Relaxed surfaces of Ga4SnSb2Te (I-42m)

Miller indices refer to the conventional cell with roughly a = 6.2 Å, c = 12.6 Å. A slab's termination, or an adsorbate's site, needn't be the most stable one. Unless it was free, the lattice is the bulk crystal's, which may come from another functional.

A (110) slab (12 Ga, 6 Sb, 3 Sn and 3 Te atoms), relaxed in r2SCAN+rVV10 with the first 8 atoms held:
24
Lattice="7.5327 0 0 -2.5427 7.0906 0 0 0 25.1982" pbc="T T F"
Ga 3.77 2.648 11.475
Sb 3.766 0 11.555
Sb -1.271 3.545 11.555
Ga -1.268 6.193 11.635
Sn 0 0 13.723
Ga -0.073 2.604 13.723
Te 2.495 3.545 13.723
Ga 2.514 6.281 13.723
Sb -1.149 3.378 6.981
Sb 1.422 7.032 6.981
Ga 4.04 2.458 7.738
Ga -0.815 5.875 7.721
Ga -0.028 2.768 9.329
Ga 2.375 6.183 9.329
Te 7.516 0.011 9.371
Sn 2.446 3.58 9.428
Ga -1.279 6.202 15.827
Sb 3.742 0.028 15.88
Sb 6.227 3.558 15.88
Ga 3.69 2.704 16.113
Ga 0.468 2.576 17.561
Ga 2.723 5.78 17.561
Te -2.49 7.053 18.101
Sn 2.794 3.335 18.59

A (102) slab (20 Ga, 10 Sb, 5 Sn and 5 Te atoms), relaxed in r2SCAN+rVV10:
40
Lattice="6.131 0 0 0 17.3823 0 0 0 23.0779" pbc="T T F"
Sn 0.18 13.122 6.63
Sb 0.098 0.069 6.918
Sb 0.134 8.655 6.935
Te 6.117 4.381 7.17
Ga 5.069 10.972 7.557
Ga 4.962 15.22 7.588
Ga 4.828 2.079 7.782
Ga 4.895 6.631 7.824
Ga 1.277 13.127 9.087
Ga 1.428 0.043 9.227
Ga 1.319 8.687 9.34
Te 2.947 10.89 9.295
Sb 2.931 15.236 9.284
Sn 2.868 2.204 9.45
Ga 1.412 4.358 9.493
Sb 2.896 6.549 9.484
Sb 6.021 13.086 11.405
Te 5.999 0.041 11.539
Sn 6.032 8.732 11.539
Ga 4.542 10.885 11.498
Ga 4.402 15.195 11.498
Ga 4.402 2.27 11.58
Ga 4.542 6.58 11.58
Sb 6.021 4.379 11.672
Sb 2.896 10.916 13.594
Ga 1.412 13.107 13.585
Sn 2.868 15.261 13.627
Ga 1.319 8.778 13.738
Sb 2.931 2.229 13.794
Te 2.947 6.575 13.783
Ga 1.428 0.04 13.851
Ga 1.277 4.338 13.991
Ga 4.895 10.834 15.254
Ga 4.828 15.386 15.296
Ga 4.962 2.245 15.49
Ga 5.069 6.493 15.521
Te 6.117 13.083 15.908
Sb 0.134 8.81 16.143
Sb 0.098 0.014 16.16
Sn 0.18 4.343 16.448

A (103) slab (24 Ga, 12 Sb, 6 Sn and 6 Te atoms), relaxed in r2SCAN+rVV10:
48
Lattice="6.131 0 0 0 22.1379 0 0 0 24.5161" pbc="T T F"
Sn 5.585 21.564 7.189
Sb 0.019 4.234 7.67
Sb 3.393 15.151 7.748
Ga 4.949 1.897 8.052
Te 5.821 8.704 8.649
Ga 2.568 12.739 8.576
Te 3.222 19.692 8.735
Ga 4.732 6.187 8.779
Ga 2.016 17.113 8.872
Ga 1.309 21.689 9.165
Ga 4.288 10.901 9.425
Sb 2.883 1.681 9.684
Sb 0.105 12.698 9.746
Ga 1.369 3.853 9.93
Ga 4.822 14.952 9.975
Sn 2.72 6.037 10.396
Sn 0.001 17.142 10.567
Ga 1.283 8.226 10.821
Ga 4.611 19.237 10.988
Sb 6.125 21.344 11.447
Sb 2.869 10.227 11.551
Ga 4.483 1.265 11.802
Ga 1.296 12.29 12.077
Te 6.068 3.455 12.234
Te 3.003 14.471 12.282
Ga 4.362 5.636 12.439
Ga 1.417 16.661 12.714
Sb 5.934 7.699 12.965
Sb 3.059 18.719 13.069
Ga 1.546 20.826 13.528
Ga 4.349 9.7 13.695
Sn 3.066 0.783 13.949
Sn 5.785 11.888 14.12
Ga 1.757 2.974 14.542
Ga 4.435 14.072 14.586
Sb 3.17 5.227 14.77
Sb 5.948 16.245 14.832
Ga 1.222 7.025 15.091
Ga 4.375 18.375 15.351
Ga 5.081 0.812 15.644
Ga 1.667 11.739 15.737
Te 0.157 20.371 15.781
Ga 5.633 5.186 15.94
Te 2.755 9.222 15.867
Ga 1.884 16.028 16.464
Sb 0.327 2.775 16.768
Sb 3.084 13.692 16.847
Sn 2.52 18.499 17.327

A (112) slab (12 Ga, 6 Sb, 3 Sn and 3 Te atoms), relaxed in r2SCAN+rVV10 with the first 8 atoms held:
24
Lattice="7.5327 0 0 0 8.6705 0 0 0 22.3116" pbc="T T F"
Ga 6.258 2.088 10.729
Ga 2.568 4.335 10.685
Ga 6.258 6.583 10.729
Ga 2.476 0 10.816
Sn 0 0 11.626
Sb 3.766 2.168 11.626
Te 0 4.335 11.626
Sb 3.766 6.503 11.626
Ga 5.05 0 6.202
Ga 5.3 4.335 7.627
Ga 1.245 2.231 7.73
Ga 1.245 6.439 7.73
Te 2.654 0 7.978
Sb 6.228 1.958 7.991
Sn 2.716 4.335 7.984
Sb 6.228 6.713 7.991
Ga 0.153 0 14.261
Ga 3.698 2.111 14.359
Ga 3.698 6.56 14.359
Ga 0.294 4.335 14.508
Sn 5.141 4.335 14.564
Te 5.111 0 15.193
Sb 1.304 2.093 15.443
Sb 1.304 6.578 15.443
